Relaxed point defects in MgCdSe2 (Pna21)

Each is one defect in a periodic cell, named by the atoms that it adds and removes. Nearby atoms may have rearranged, and its site needn't be the most stable one. Unless it was free, the lattice is the bulk crystal's, which may come from another functional.

One Se vacancy (Cd16Mg16Se31), relaxed in r2SCAN+rVV10:
63
Lattice="-7.3756 -8.5089 6.9292 0 -17.0177 13.8585 14.7512 17.0177 0" pbc="T T T"
Se 11.615 11.762 2.538
Se 4.162 3.176 2.588
Cd 2.363 1.183 3.262
Mg -0.623 -1.11 3.54
Mg 6.819 7.422 3.515
Cd 10.47 9.564 3.487
Se 3.131 -3.256 6.046
Se 2.986 1.126 5.978
Se 10.518 5.262 6.013
Se -0.654 -5.343 6.112
Se -0.537 -0.99 6.066
Se 6.708 3.15 6.118
Se 6.835 7.527 6.118
Se -4.296 -7.389 6.153
Mg 0.601 -7.442 6.91
Cd 4.265 -1.002 6.877
Mg 7.97 1.067 6.931
Mg 4.253 3.168 6.879
Cd 8.035 5.287 6.914
Mg -3.075 -5.271 6.966
Cd 0.649 -3.199 6.969
Cd 11.691 7.419 7.01
Se 0.579 -7.479 9.482
Se 4.53 -5.357 9.547
Se 4.333 -1.114 9.544
Se 7.95 0.995 9.508
Se 11.665 3.275 9.467
Se -6.716 -11.624 9.58
Se -3.242 -9.43 9.64
Se 0.697 -3.194 9.628
Mg -4.272 -11.656 10.398
Mg -0.739 -9.506 10.364
Cd 3.068 -7.385 10.397
Cd -0.709 -5.342 10.381
Mg 3.196 -3.276 10.362
Mg 6.762 -1.137 10.384
Cd 10.463 1.09 10.375
Cd 6.732 3.193 10.381
Se 3.113 -11.717 12.935
Se -0.599 -9.515 12.939
Se 6.769 -5.416 12.911
Se 10.488 -3.211 12.947
Se -4.333 -15.884 13.038
Se 6.778 -1.025 12.959
Se -0.625 -13.835 13.081
Se 3.032 -7.392 13.057
Mg 0.662 -15.886 13.796
Mg 4.368 -5.331 13.81
Cd 7.973 -3.242 13.807
Mg -3.057 -13.838 13.922
Cd 0.646 -11.636 13.916
Cd 4.322 -9.554 13.87
Mg 8.022 -7.396 13.917
Cd 11.672 -1.043 13.856
Se -6.784 -20.097 16.48
Se -3.005 -18.082 16.518
Se 0.624 -11.775 16.547
Se 4.384 -9.608 16.53
Se 7.965 -7.483 16.48
Cd -0.167 -14.376 17.123
Mg -4.333 -20.171 17.291
Mg 3.071 -11.688 17.293
Cd 6.769 -5.28 17.341
